Relaxed structures: Fm-3m Pd(110) on P4/mmm MnIr(112)

2 cells of Pd(110) on 1 of MnIr(112), with [001] along [1-10]; the film is strained by −1.0% and −4.3% in the plane and +3.2% along its normal. The learned potential PET-MAD placed the film on the substrate, for up to three pairs of terminations. DFT then relaxed up to 6 Å on each side of the interface, with the rest of the substrate held and the rest of the film rigid, and the same atoms of each slab alone.

The strained slab of Fm-3m Pd(110) alone (Pd18), relaxed in r2SCAN+rVV10:
18
Lattice="3.8584 0 0 0 5.2759 0 0 0 25.6" pbc="T T F"
Pd 1.929 1.272 7.212
Pd 1.929 3.91 7.212
Pd 3.857 2.591 8.543
Pd 3.857 5.229 8.543
Pd 1.927 1.273 9.978
Pd 1.927 3.911 9.978
Pd 3.857 2.593 11.396
Pd 3.857 5.231 11.396
Pd 1.928 1.274 12.804
Pd 1.928 3.912 12.804
Pd 3.857 2.592 14.196
Pd 3.857 5.23 14.196
Pd 1.927 1.274 15.613
Pd 1.927 3.912 15.613
Pd 3.858 2.591 17.057
Pd 3.858 5.229 17.057
Pd 1.93 1.271 18.396
Pd 1.93 3.909 18.396
